Relaxed point defects in CdZn3S4 (P-43m)

Each is one defect in a periodic cell, named by the atoms that it adds and removes. Nearby atoms may have rearranged, and its site needn't be the most stable one. Unless it was free, the lattice is the bulk crystal's, which may come from another functional.

One S vacancy (Cd6S23Zn18, charge +2), relaxed in r2SCAN+rVV10:
47
Lattice="-5.4885 -5.4885 5.4885 -5.4885 5.4885 5.4885 -5.4885 0 -10.9769" pbc="T T T"
S -6.93 -1.433 -9.479
S -6.955 1.387 -6.89
Zn -7.912 -2.428 -5.848
Zn -8.254 2.717 -5.457
Cd -5.464 0.004 -5.424
S -6.963 -1.485 -4.038
S -9.532 1.43 -4.048
Zn -8.237 0.017 -2.753
Zn -10.939 2.718 -2.772
Zn -2.734 0.002 -2.746
Zn -5.456 2.705 -2.719
Zn -11.343 -2.428 -2.425
S -6.955 -4.04 -1.48
S -9.527 -1.489 -1.485
S -4.035 -1.439 -1.451
S -12.375 1.392 -1.469
S -6.938 1.433 -1.451
S -14.968 -1.439 -1.444
S -9.562 4.006 -1.392
Zn -8.247 -2.773 0.02
Cd -10.893 0.012 0.021
Cd -5.499 -0.022 -0.023
Zn -8.2 2.705 0.042
S -12.363 -1.478 1.401
S -6.95 -1.442 1.416
S -4.071 1.445 1.414
S -6.912 4.063 1.442
S -9.519 -4.054 1.46
S -9.502 1.429 1.47
Zn -5.509 -2.73 2.688
Zn -2.801 0.045 2.706
Zn -10.933 2.728 2.732
Zn -5.478 2.74 2.723
Zn -8.198 -0.009 2.767
Zn -13.383 -0.369 3.073
S -6.926 -3.991 4.048
S -9.541 -1.428 4.042
S -4.089 -1.414 4.015
S -6.917 1.469 4.049
Cd -5.737 5.241 5.233
Zn -8.288 -2.747 5.482
Cd -10.965 0.015 5.488
Cd -5.494 0.029 5.484
Zn -8.235 2.751 5.484
S -6.972 -1.407 6.893
S -9.549 1.476 6.914
Zn -8.281 0.05 8.188

One S vacancy (Cd6S23Zn18, charge +1, atomic moments summing to 0.4 μB), relaxed in r2SCAN+rVV10:
47
Lattice="-5.4885 -5.4885 5.4885 -5.4885 5.4885 5.4885 -5.4885 0 -10.9769" pbc="T T T"
S -6.847 -1.342 -9.599
S -6.97 1.383 -6.901
Zn -8.066 -2.583 -5.764
Zn -8.299 2.741 -5.517
Cd -5.485 -0.014 -5.433
Cd -10.654 -5.151 -5.172
S -6.996 -1.509 -4.061
S -9.55 1.436 -4.055
Zn -8.261 0.001 -2.768
Zn -11.002 2.76 -2.814
Zn -2.683 -0.019 -2.697
Zn -5.474 2.694 -2.736
Zn -11.257 -2.575 -2.575
S -6.974 -4.068 -1.498
S -9.546 -1.521 -1.504
S -4.067 -1.444 -1.461
S -12.395 1.391 -1.5
S -6.944 1.407 -1.453
S -15.085 -1.354 -1.358
S -9.576 4.002 -1.415
Zn -8.255 -2.794 0.009
Cd -10.93 -0.01 -0.022
Cd -5.484 -0.007 0.012
Zn -8.204 2.712 0.022
S -12.385 -1.495 1.384
S -6.952 -1.464 1.411
S -9.525 1.416 1.435
S -6.913 4.057 1.424
S -9.513 -4.088 1.471
S -4.073 1.468 1.452
Zn -5.54 -2.786 2.718
Zn -8.222 -0.023 2.745
Zn -2.758 -0.007 2.666
Zn -10.962 2.714 2.718
Zn -5.494 2.786 2.782
Zn -13.53 -0.277 2.919
S -9.547 -1.455 4.036
S -4.093 -1.428 3.993
S -6.942 1.448 4.038
S -6.847 -4.1 4.124
Zn -8.254 -2.798 5.444
Cd -10.953 0.02 5.481
Cd -5.5 0.015 5.475
Zn -8.192 2.805 5.472
S -6.986 -1.426 6.882
S -9.522 1.484 6.903
Zn -8.317 -0.013 8.214

One S vacancy (Cd6S23Zn18, charge -1, atomic moments summing to 0.5 μB), relaxed in r2SCAN+rVV10:
47
Lattice="-5.4885 -5.4885 5.4885 -5.4885 5.4885 5.4885 -5.4885 0 -10.9769" pbc="T T T"
S -6.836 -1.311 -9.583
Zn -8.26 -0.125 -8.164
S -7.041 1.406 -6.867
S -9.497 -1.616 -6.792
Cd -5.488 -0.06 -5.541
Zn -8.315 2.807 -5.499
Zn -8.243 -3.182 -5.233
Cd -10.582 -4.863 -4.855
S -6.949 -1.518 -4.096
S -9.561 1.425 -4.055
Zn -11.138 -2.938 -2.89
Zn -8.257 -0.062 -2.804
Zn -5.49 2.708 -2.78
Zn -10.97 2.812 -2.773
Zn -2.675 0.002 -2.691
S -9.581 -1.607 -1.597
S -9.46 4.18 -1.602
S -6.949 -4.068 -1.534
S -12.365 1.437 -1.484
S -6.949 1.397 -1.476
S -4.042 -1.44 -1.434
S -15.16 -1.254 -1.265
Zn -8.249 -2.793 -0.052
Cd -10.919 -0.084 -0.12
Zn -8.238 2.812 -0.1
Cd -5.487 0.011 0.029
S -9.516 -4.106 1.432
S -12.379 -1.454 1.389
S -6.952 -1.478 1.427
S -9.529 1.446 1.354
S -6.916 4.052 1.416
S -4.068 1.435 1.525
Zn -13.747 0.3 2.287
Zn -8.236 0.019 2.714
Zn -10.952 2.744 2.724
Zn -5.517 -2.771 2.805
Zn -5.463 2.837 2.829
S -9.533 -1.47 4.021
S -6.921 1.438 4.052
S -6.839 -4.126 4.172
Cd -10.971 0.019 5.443
Zn -8.233 -2.796 5.49
Cd -5.485 -0.068 5.483
Zn -8.16 2.804 5.519
S -7.029 -1.409 6.943
S -9.543 1.482 6.91
Zn -8.308 0.014 8.296

One S vacancy (Cd6S23Zn18, charge -3, atomic moments summing to 0.5 μB), relaxed in r2SCAN+rVV10:
47
Lattice="-5.4885 -5.4885 5.4885 -5.4885 5.4885 5.4885 -5.4885 0 -10.9769" pbc="T T T"
S -6.838 -1.303 -9.612
Zn -8.261 -0.088 -8.203
S -9.502 -1.539 -6.871
S -7.094 1.427 -6.85
Cd -5.516 -0.059 -5.602
Cd -10.974 -0.107 -5.47
Zn -8.319 2.812 -5.477
Zn -8.225 -3.362 -5.196
Cd -10.556 -4.687 -4.863
S -6.936 -1.514 -4.111
S -9.564 1.421 -4.053
Zn -11.103 -3.093 -2.964
Zn -8.25 -0.08 -2.814
Zn -5.493 2.672 -2.802
Zn -10.954 2.842 -2.79
Zn -5.483 -2.724 -2.749
Zn -2.684 0.011 -2.74
Zn -13.798 0.03 -2.649
S -9.578 -1.602 -1.595
S -9.441 4.141 -1.563
S -12.304 1.44 -1.535
S -6.948 1.377 -1.463
S -6.882 -4.052 -1.449
S -4.024 -1.436 -1.434
S -15.171 -1.249 -1.244
Zn -8.237 -2.765 -0.065
Cd -10.949 -0.11 -0.119
Zn -8.288 2.768 -0.085
Cd -5.475 0.003 0.03
S -9.523 -4.112 1.388
S -12.366 -1.489 1.418
S -6.96 -1.449 1.439
S -9.558 1.417 1.395
S -6.92 4.004 1.424
S -4.081 1.466 1.495
Zn -13.709 0.463 2.221
Zn -8.252 0.017 2.744
Zn -5.52 -2.75 2.824
Zn -5.449 2.832 2.867
S -9.553 -1.484 4.025
S -6.888 -4.123 4.108
S -6.927 1.427 4.078
Zn -8.209 -2.788 5.485
Cd -10.956 -0.002 5.493
Zn -8.157 2.802 5.556
S -9.551 1.491 6.939
S -7.064 -1.394 6.968

One interstitial S atom (Cd6S25Zn18, charge -2), loosely relaxed in r2SCAN+rVV10:
49
Lattice="-5.4885 -5.4885 5.4885 -5.4885 5.4885 5.4885 -5.4885 0 -10.9769" pbc="T T T"
S -6.972 1.507 -6.911
Zn -8.23 -2.725 -5.499
Cd -5.464 0.054 -5.547
Zn -8.19 2.888 -5.463
Cd -10.998 0.062 -5.441
S -6.908 -1.37 -4.069
S -9.481 1.51 -4.078
S -9.681 -3.748 -3.939
S -12.478 -1.28 -3.922
Zn -10.894 2.949 -2.878
Zn -5.491 -2.714 -2.785
Zn -8.242 0.024 -2.752
Zn -2.62 -0.055 -2.731
Zn -11.05 -2.552 -2.63
Zn -13.866 -0.007 -2.459
Zn -5.216 2.493 -2.43
S -12.26 1.765 -1.567
S -9.467 4.214 -1.58
S -6.913 -4.02 -1.494
S -3.985 -1.491 -1.478
S -9.538 -1.335 -1.344
S -6.922 1.308 -1.331
Zn -8.358 2.737 -0.171
Cd -16.292 0.004 -0.079
Zn -8.256 -2.775 -0.03
S -13.697 -0.345 -0.026
Cd -5.483 -0.201 0.003
Cd -11.137 0.011 0.054
S -7.057 4.011 1.244
S -1.438 -1.32 1.331
S -4.069 1.325 1.339
S -9.575 1.458 1.396
S -9.43 -4.15 1.472
S -6.992 -1.492 1.472
S -11.967 -1.692 1.841
Zn -5.784 2.509 2.444
Zn -13.566 -0.001 2.453
Zn -8.364 -0.06 2.722
Zn -2.741 0.028 2.74
Zn -5.488 -2.715 2.781
S -4.501 3.79 3.658
S -7.052 1.333 4.016
S -6.895 -4.03 4.085
S -4.072 -1.367 4.059
S -9.416 -1.483 4.235
Cd -10.974 0.028 5.488
Zn -8.21 2.718 5.519
Zn -8.112 -2.753 5.652
S -9.549 1.467 6.983

One interstitial S atom (Cd6S25Zn18, charge -1, atomic moments summing to 0.7 μB), loosely relaxed in r2SCAN+rVV10:
49
Lattice="-5.4885 -5.4885 5.4885 -5.4885 5.4885 5.4885 -5.4885 0 -10.9769" pbc="T T T"
Zn -8.164 -0.017 -8.222
S -9.502 -1.407 -6.914
S -6.86 1.387 -6.885
Zn -8.19 -2.704 -5.467
Cd -5.409 -0.024 -5.411
Zn -7.961 2.55 -5.193
S -9.486 -3.947 -3.961
S -12.369 -1.401 -3.97
S -6.904 -1.423 -3.991
S -9.521 1.391 -3.992
Zn -2.636 0.023 -2.752
Zn -13.692 0.104 -2.76
Zn -10.93 2.882 -2.843
Zn -10.943 -2.71 -2.657
Zn -8.236 -0.047 -2.668
Zn -5.314 2.659 -2.466
S -4.021 -1.391 -1.513
S -12.324 1.671 -1.514
S -9.536 4.109 -1.498
S -6.918 1.35 -1.36
S -6.883 -4.014 -1.334
S -9.57 -1.395 -1.322
S -13.914 -0.947 -0.582
Cd -16.281 0.037 -0.068
Zn -8.43 2.614 -0.118
Zn -8.23 -2.712 0.05
Cd -11.256 -0.054 0
Cd -5.447 -0.091 0.043
S -7.198 3.954 1.242
S -1.36 -1.326 1.327
S -9.659 1.356 1.416
S -4.002 1.385 1.439
S -9.493 -4.028 1.509
S -6.947 -1.416 1.503
S -12.207 -1.532 1.816
Zn -5.683 2.571 2.504
Zn -5.465 -2.72 2.766
Zn -8.313 0.001 2.757
Zn -13.633 0.058 2.783
Zn -10.964 2.718 2.773
S -6.951 1.414 4.026
S -6.92 -3.966 4.102
S -9.487 -1.379 4.229
Zn -8.168 2.873 5.393
Cd -5.486 0.005 5.485
Zn -8.172 -2.705 5.585
Cd -10.975 0.01 5.705
S -9.453 1.671 6.844
S -10.344 -0.927 8.522

One interstitial Cd atom (Cd7S24Zn18, charge +2), loosely relaxed in r2SCAN+rVV10:
49
Lattice="-5.4885 -5.4885 5.4885 -5.4885 5.4885 5.4885 -5.4885 0 -10.9769" pbc="T T T"
S -6.92 1.393 -6.953
Zn -8.233 -2.555 -5.491
Cd -5.47 -0.001 -5.476
Zn -8.227 2.55 -5.488
S -9.588 -4.019 -4.019
S -6.897 -1.428 -4.03
S -9.545 1.392 -4.031
Zn -2.755 0.004 -2.757
Zn -10.878 2.82 -2.827
Zn -11.074 -2.668 -2.668
Zn -5.462 -2.728 -2.732
Zn -8.197 -0.006 -2.738
Zn -5.373 2.649 -2.649
S -9.495 -1.49 -1.48
S -12.366 1.469 -1.476
S -6.895 -4.015 -1.426
S -4.039 -1.417 -1.447
S -6.923 1.442 -1.446
S -9.533 4.024 -1.41
Zn -8.201 -2.743 0.022
Cd -13.721 -0.005 0.003
Cd -10.728 -0.001 0.008
Cd -5.484 -0.009 -0.004
Cd -0.247 -0.003 -0.016
Zn -8.19 2.741 0.008
S -9.522 -4.048 1.419
S -6.935 -1.416 1.435
S -4.052 1.449 1.441
S -6.933 4.074 1.431
S -12.366 -1.485 1.472
S -9.493 1.483 1.473
Zn -5.603 2.653 2.646
Zn -5.514 -2.724 2.721
Zn -8.213 0.003 2.748
Zn -2.78 -0.003 2.728
Zn -13.707 0.009 2.941
S -6.97 -4.003 4.009
S -9.527 -1.417 4.047
S -4.077 -1.428 4.023
S -4.095 4.006 4.012
S -6.942 1.442 4.065
Zn -8.27 -2.742 5.476
Cd -10.973 -0.008 5.483
Cd -5.501 -0.001 5.466
Zn -8.266 2.745 5.459
S -6.928 -1.461 6.895
S -9.57 1.473 6.91
S -6.97 3.998 6.963
Zn -8.253 0.003 8.037

S in place of one Cd atom (Cd5S25Zn18, charge +4), loosely relaxed in r2SCAN+rVV10:
48
Lattice="-5.4885 -5.4885 5.4885 -5.4885 5.4885 5.4885 -5.4885 0 -10.9769" pbc="T T T"
Zn -8.359 0.241 -8.097
S -6.971 1.51 -6.84
Zn -8.115 -2.663 -5.652
Cd -10.977 -0.053 -5.484
Cd -5.525 0.011 -5.387
Zn -8.178 2.735 -5.289
S -9.747 -4.233 -4.29
S -6.99 -1.517 -4.051
S -9.529 1.384 -4.06
S -12.467 -1.42 -3.994
Zn -2.849 -0.157 -2.83
Zn -8.217 -0.043 -2.725
Zn -10.742 2.683 -2.665
Zn -5.476 2.694 -2.704
Zn -11.106 -2.675 -2.649
S -6.965 -4.064 -1.501
S -9.516 -1.538 -1.489
S -12.335 1.494 -1.509
S -4.146 -1.411 -1.444
S -6.958 1.427 -1.446
S -9.552 4.1 -1.377
S -15.228 -1.164 -1.219
Cd -10.886 -0.011 -0.052
Zn -8.231 -2.815 -0.003
Zn -8.229 2.721 0.005
Cd -5.583 -0.005 0.054
S -1.182 -1.122 1.17
S -12.329 -1.416 1.441
S -9.51 1.42 1.439
S -6.911 4.099 1.387
S -9.499 -4.062 1.497
S -6.945 -1.541 1.484
S -4.134 1.506 1.497
Zn -5.357 -2.685 2.639
Zn -8.238 -0.044 2.714
Zn -10.99 2.689 2.694
Zn -5.676 2.734 2.704
Zn -13.615 -0.162 2.831
S -9.472 -1.51 4.044
S -4 -1.416 3.983
S -6.912 1.377 4.043
S -6.711 -4.224 4.259
Zn -8.338 2.666 5.23
Cd -10.946 0.002 5.388
S -5.49 -5.435 5.489
Zn -8.333 -2.675 5.629
S -9.485 1.493 6.841
Zn -8.15 0.187 8.138

S in place of one Cd atom (Cd5S25Zn18, charge +2), loosely relaxed in r2SCAN+rVV10:
48
Lattice="-5.4885 -5.4885 5.4885 -5.4885 5.4885 5.4885 -5.4885 0 -10.9769" pbc="T T T"
S -5.52 -0.002 -10.944
Zn -8.257 0.105 -8.204
S -6.946 1.459 -6.881
Zn -8.207 -2.743 -5.557
Cd -5.502 -0.005 -5.426
Zn -8.218 2.757 -5.418
S -9.629 -4.112 -4.109
S -6.975 -1.489 -4.052
S -9.538 1.43 -4.061
S -12.432 -1.436 -4.031
Zn -2.763 -0.051 -2.768
Zn -11.042 -2.724 -2.697
Zn -8.233 -0.008 -2.742
Zn -10.876 2.734 -2.721
Zn -5.493 2.728 -2.724
S -6.948 -4.05 -1.475
S -9.534 -1.478 -1.467
S -12.385 1.47 -1.491
S -15.059 -1.388 -1.4
S -4.082 -1.425 -1.449
S -6.945 1.432 -1.438
S -9.546 4.078 -1.417
Zn -8.238 -2.774 -0.002
Cd -10.941 0.004 -0.027
Cd -5.532 -0.009 0.021
Zn -8.223 2.747 0.001
S -1.34 -1.305 1.333
S -12.387 -1.419 1.437
S -9.514 1.434 1.431
S -6.908 4.08 1.419
S -9.52 -4.052 1.477
S -6.933 -1.494 1.47
S -4.084 1.463 1.463
Zn -5.424 -2.734 2.706
Zn -8.229 -0.009 2.735
Zn -10.975 2.716 2.715
Zn -5.552 2.756 2.732
Zn -13.694 -0.054 2.766
S -9.505 -1.468 4.045
S -4.013 -1.43 4.01
S -6.913 1.427 4.043
S -6.876 -4.099 4.13
Cd -10.96 0.013 5.437
Zn -8.253 2.736 5.374
Zn -8.276 -2.724 5.547
Cd -5.483 -0.019 5.481
S -9.493 1.473 6.884
Zn -8.211 0.061 8.203

S in place of one Cd atom (Cd5S25Zn18, charge +3, atomic moments summing to 0.7 μB), loosely relaxed in r2SCAN+rVV10:
48
Lattice="-5.4885 -5.4885 5.4885 -5.4885 5.4885 5.4885 -5.4885 0 -10.9769" pbc="T T T"
Zn -8.277 0.194 -8.182
S -6.918 1.453 -6.852
Zn -8.154 -2.678 -5.647
Cd -5.509 -0.013 -5.367
Zn -8.205 2.767 -5.428
S -9.817 -4.161 -4.215
S -9.518 1.436 -4.073
S -7.015 -1.516 -4.043
Zn -2.796 -0.132 -2.783
Zn -11.089 -2.692 -2.673
Zn -8.252 -0.014 -2.727
Zn -10.796 2.726 -2.705
Zn -5.494 2.71 -2.71
S -6.976 -4.061 -1.491
S -14.923 -1.48 -1.526
S -9.537 -1.506 -1.466
S -12.366 1.499 -1.536
S -4.125 -1.431 -1.441
S -6.955 1.42 -1.435
S -9.548 4.077 -1.369
Zn -8.254 -2.804 0.006
Cd -10.937 0.019 -0.05
Cd -5.585 -0.036 0.044
Zn -8.222 2.709 0.028
S -1.288 -1.099 1.281
S -12.362 -1.427 1.424
S -9.526 1.417 1.449
S -4.11 1.457 1.437
S -6.903 4.076 1.416
S -9.498 -4.069 1.52
S -6.958 -1.54 1.501
Zn -5.372 -2.695 2.679
Zn -8.238 -0.022 2.745
Zn -10.998 2.698 2.704
Zn -5.53 2.771 2.722
Zn -13.617 -0.167 2.84
S -4.001 -1.391 3.982
S -6.899 1.43 4.02
S -9.512 -1.473 4.055
S -6.805 -4.151 4.303
Zn -8.306 2.678 5.289
Cd -10.965 0.026 5.439
Cd -5.472 0.005 5.472
S -5.585 -5.359 5.584
Zn -8.314 -2.68 5.592
S -6.926 -1.416 6.925
S -9.475 1.489 6.879
Zn -8.193 0.068 8.181

S in place of one Zn atom (Cd6S25Zn17, charge +4), loosely relaxed in r2SCAN+rVV10:
48
Lattice="-5.4885 -5.4885 5.4885 -5.4885 5.4885 5.4885 -5.4885 0 -10.9769" pbc="T T T"
S -6.713 1.617 -7.074
Zn -8.102 -2.519 -5.636
Cd -5.365 -0.029 -5.423
Zn -8.389 2.967 -5.313
S -6.916 -1.419 -4.053
S -9.551 1.435 -4.068
S -12.384 3.997 -4.071
S -9.699 -3.889 -3.904
S -12.201 -1.581 -3.879
Zn -8.141 0.096 -2.857
Zn -2.743 -0.048 -2.755
S -10.965 -2.74 -2.749
Zn -10.983 2.731 -2.739
Zn -5.517 2.735 -2.675
Zn -13.888 0.178 -2.567
S -9.672 -1.542 -1.552
S -6.916 -4.006 -1.445
S -4.031 -1.452 -1.437
S -12.411 1.446 -1.393
S -6.959 1.407 -1.413
S -9.564 3.996 -1.421
Cd -5.464 -0.014 -0.016
Cd -0.096 -0.017 -0.043
Zn -8.238 2.703 0.032
Zn -8.148 -2.895 0.121
Cd -11.003 0.024 0.065
S -6.941 -1.429 1.398
S -9.524 1.398 1.446
S -6.949 4.026 1.429
S -9.56 -4.029 1.505
S -12.421 -1.402 1.493
S -4.049 1.491 1.453
Zn -2.857 -0.124 2.492
Zn -5.495 -2.748 2.655
Zn -8.236 -0.047 2.736
Zn -10.917 2.74 2.737
Zn -5.566 2.735 2.747
Zn -13.611 -0.112 2.989
S -6.898 -4.045 3.984
S -4.053 -1.411 3.983
S -6.948 1.385 4.044
S -9.55 -1.427 4.067
S -4.06 4.056 4.05
Zn -8.39 -2.946 5.286
Cd -5.441 0.035 5.416
Zn -8.223 2.718 5.442
Cd -11 -0.019 5.511
S -9.517 1.43 6.891

S in place of one Zn atom (Cd6S25Zn17, charge +3, atomic moments summing to 0.7 μB), loosely relaxed in r2SCAN+rVV10:
48
Lattice="-5.4885 -5.4885 5.4885 -5.4885 5.4885 5.4885 -5.4885 0 -10.9769" pbc="T T T"
S -6.879 1.468 -7.123
Zn -8.16 -2.584 -5.56
Cd -10.928 0.011 -5.518
Cd -5.398 -0.006 -5.454
Zn -8.344 2.898 -5.347
S -6.923 -1.401 -4.059
S -9.769 -3.954 -3.964
S -12.366 -1.638 -4.026
S -9.53 1.421 -4.045
S -11.135 -2.813 -2.806
Zn -2.779 -0.027 -2.777
Zn -8.133 0.091 -2.756
Zn -10.99 2.707 -2.725
Zn -13.823 0.088 -2.607
S -6.927 -4.012 -1.461
S -4.042 -1.447 -1.439
S -12.433 1.428 -1.38
S -6.898 1.494 -1.421
S -9.564 4.01 -1.435
S -9.301 -1.245 -1.265
Cd -5.495 -0.014 -0.033
Zn -8.225 2.736 0.027
Zn -8.149 -2.768 0.07
Cd -10.959 0.046 0.073
S -9.545 -4.004 1.444
S -4.073 1.447 1.434
S -6.937 4.047 1.44
S -12.429 -1.385 1.467
S -6.881 -1.428 1.457
S -9.501 1.448 1.473
Zn -2.838 -0.12 2.541
Zn -5.469 -2.778 2.695
Zn -8.197 -0.008 2.739
Zn -5.546 2.725 2.732
Zn -10.948 2.757 2.734
Zn -10.96 -2.714 2.765
Zn -13.671 -0.059 2.914
S -6.92 -4.071 3.979
S -4.051 -1.434 4.012
S -4.049 4.02 4.045
S -9.514 -1.414 4.052
S -6.919 1.403 4.074
Zn -8.352 -2.915 5.333
Cd -5.601 5.413 5.416
Cd -11.004 -0.016 5.477
Zn -8.255 2.703 5.453
S -9.513 1.389 6.911
S -6.918 3.964 6.911

S in place of one Zn atom (Cd6S25Zn17, charge +1, atomic moments summing to 0.7 μB), relaxed in r2SCAN+rVV10:
48
Lattice="-5.4885 -5.4885 5.4885 -5.4885 5.4885 5.4885 -5.4885 0 -10.9769" pbc="T T T"
S -7.156 1.47 -6.982
S -9.547 -1.493 -6.874
Cd -5.382 0.065 -5.575
Zn -8.12 -2.74 -5.486
Cd -10.963 -5.419 -5.399
Cd -10.967 -0.071 -5.416
Zn -8.354 2.87 -5.375
S -9.332 -4.102 -4.107
S -6.834 -1.357 -4.13
S -9.536 1.413 -4.028
S -12.415 4.046 -4.041
Zn -8.124 0.028 -2.758
Zn -2.73 -0.014 -2.759
S -11.526 -2.744 -2.726
Zn -10.96 2.757 -2.743
Zn -13.853 0.113 -2.591
S -6.846 -4.036 -1.45
S -6.885 1.493 -1.455
S -9.486 4.069 -1.497
S -9.31 -1.387 -1.417
S -4.027 -1.433 -1.444
S -12.348 1.422 -1.445
Zn -8.13 -2.738 0.002
Cd -10.855 -0.044 -0.049
Cd -5.539 -0.04 -0.047
Zn -8.221 2.756 -0.012
S -9.479 -4.033 1.411
S -12.339 -1.456 1.397
S -4.129 1.413 1.446
S -9.508 1.459 1.432
S -6.919 4.033 1.45
S -6.897 -1.432 1.489
Zn -2.907 -0.134 2.636
Zn -10.928 -2.758 2.713
Zn -13.593 0 2.728
Zn -8.223 0.023 2.736
Zn -10.944 2.775 2.71
Zn -5.51 -2.759 2.768
Zn -5.549 2.715 2.786
S -9.536 -1.421 4.029
S -6.931 -4.073 4.067
S -6.929 1.382 4.134
S -4.122 4.053 4.078
Zn -8.391 -2.884 5.377
Cd -10.971 -0.016 5.506
Zn -8.239 2.753 5.492
S -9.547 1.456 6.943
S -7.183 -1.504 6.99

Cd in place of one S atom (Cd7S23Zn18, charge +2), relaxed in r2SCAN+rVV10:
48
Lattice="-5.4885 -5.4885 5.4885 -5.4885 5.4885 5.4885 -5.4885 0 -10.9769" pbc="T T T"
S -6.854 -1.342 -9.598
S -7.025 1.359 -6.882
Zn -7.982 -2.48 -5.965
Cd -5.468 0.003 -5.463
Zn -8.334 2.744 -5.51
Cd -10.711 -5.197 -5.224
S -7.013 -1.532 -4.092
S -9.558 1.42 -4.07
Cd -9.066 -3.596 -3.573
Zn -10.998 2.744 -2.85
Zn -8.262 0.023 -2.776
Zn -2.683 -0.046 -2.682
Zn -5.444 2.651 -2.735
Zn -11.468 -2.477 -2.487
S -12.383 1.369 -1.553
S -6.997 -4.092 -1.526
S -9.576 -1.55 -1.531
S -4.079 -1.452 -1.458
S -6.944 1.395 -1.458
S -15.082 -1.343 -1.365
S -9.595 3.948 -1.393
Zn -8.269 -2.814 0.036
Cd -10.958 0.008 -0.014
Cd -5.488 -0.017 0.016
Zn -8.197 2.683 0.041
S -12.343 -1.553 1.364
S -6.969 -1.475 1.397
S -9.526 1.389 1.432
S -4.095 1.49 1.433
S -6.922 4.057 1.416
S -9.504 -4.129 1.47
Zn -2.792 0.013 2.617
Zn -5.569 -2.795 2.705
Zn -8.221 -0.042 2.747
Zn -10.925 2.708 2.709
Zn -5.505 2.795 2.78
Zn -13.43 -0.477 3.006
S -4.126 -1.394 3.941
S -9.558 -1.462 4.021
S -6.947 1.445 4.02
S -6.858 -4.101 4.121
Zn -8.273 -2.802 5.425
Cd -10.932 -0.007 5.495
Cd -5.517 0.018 5.462
Zn -8.185 2.802 5.452
S -7.041 -1.389 6.856
S -9.55 1.515 6.876
Zn -8.372 0.019 8.176

Cd in place of one S atom (Cd7S23Zn18, charge +4), loosely relaxed in r2SCAN+rVV10:
48
Lattice="-5.4885 -5.4885 5.4885 -5.4885 5.4885 5.4885 -5.4885 0 -10.9769" pbc="T T T"
S -6.953 -1.445 -9.506
S -7.035 1.355 -6.919
Zn -7.883 -2.369 -6.068
Cd -5.383 0.101 -5.605
Zn -8.339 2.692 -5.5
S -6.934 -1.475 -4.133
S -9.577 1.399 -4.088
Cd -8.561 -3.096 -3.099
Zn -8.247 0.119 -2.767
Zn -10.967 2.708 -2.844
Zn -2.728 -0.03 -2.732
Zn -5.46 2.669 -2.741
Zn -11.568 -2.376 -2.408
S -6.949 -4.13 -1.468
S -9.622 -1.488 -1.471
S -12.395 1.367 -1.545
S -6.935 1.425 -1.45
S -4.036 -1.441 -1.431
S -9.592 3.925 -1.398
Cd -5.504 -0.03 -0.021
Cd -11.064 0.101 0.098
Zn -8.199 2.672 0.05
Zn -8.257 -2.784 0.154
S -12.38 -1.563 1.351
S -6.947 -1.441 1.415
S -9.494 1.371 1.439
S -4.102 1.46 1.376
S -6.954 4.028 1.444
S -9.546 -4.12 1.469
Zn -2.848 0.032 2.614
Zn -5.544 -2.763 2.692
Zn -10.792 2.719 2.732
Zn -5.505 2.704 2.717
Zn -8.199 -0.038 2.775
Zn -13.336 -0.581 3.109
S -6.951 -4.013 4.034
S -9.559 -1.464 3.989
S -4.135 -1.394 3.96
S -6.949 1.452 4.023
Cd -5.76 5.226 5.213
Zn -8.305 -2.769 5.444
Cd -5.538 0.019 5.44
Zn -8.23 2.718 5.468
Cd -10.861 -0.157 5.593
S -7.033 -1.382 6.84
S -9.595 1.493 6.879
Zn -8.354 0.049 8.142
S -9.512 -1.446 9.497

Cd in place of one S atom (Cd7S23Zn18, charge -2), loosely relaxed in r2SCAN+rVV10:
48
Lattice="-5.4885 -5.4885 5.4885 -5.4885 5.4885 5.4885 -5.4885 0 -10.9769" pbc="T T T"
S -6.771 -1.291 -9.651
S -7.132 1.388 -6.809
S -9.655 4.163 -6.787
Zn -8.659 -3.288 -6.156
Cd -5.579 -0.091 -5.526
Cd -10.935 -0.073 -5.421
Zn -8.329 2.807 -5.45
Cd -10.717 -4.757 -5.262
S -6.967 -1.523 -3.994
S -9.501 1.41 -4.021
Cd -8.986 -3.507 -3.591
Zn -11.54 -3.261 -3.178
Zn -2.745 -0.038 -2.783
Zn -5.462 2.647 -2.809
Zn -10.897 2.844 -2.847
Zn -5.512 -2.757 -2.67
Zn -13.78 -0.013 -2.67
Zn -8.191 -0.037 -2.693
S -12.215 1.398 -1.637
S -9.55 -1.511 -1.513
S -4.011 -1.446 -1.415
S -6.901 1.431 -1.421
S -9.478 3.999 -1.376
S -6.717 -4.082 -1.185
Zn -8.253 -2.749 -0.055
Cd -10.966 -0.056 -0.032
Cd -5.456 -0.01 0.018
Zn -8.224 2.684 0.046
S -9.539 -4.129 1.364
S -7.017 -1.372 1.399
S -4.053 1.507 1.416
S -12.366 -1.508 1.453
S -9.575 1.428 1.467
S -6.897 3.984 1.475
Zn -2.722 -0.006 2.632
Zn -5.609 -2.69 2.678
Zn -8.251 0.049 2.776
Zn -13.555 -0.052 2.885
Zn -5.444 2.758 2.858
S -4.126 -1.34 3.861
S -6.994 -4.047 3.956
S -9.594 -1.437 3.977
S -6.909 1.419 4.105
Zn -8.277 -2.733 5.367
Zn -8.13 2.809 5.545
Cd -10.8 -0.07 5.682
S -7.129 -1.367 6.86
S -9.48 1.55 7.012
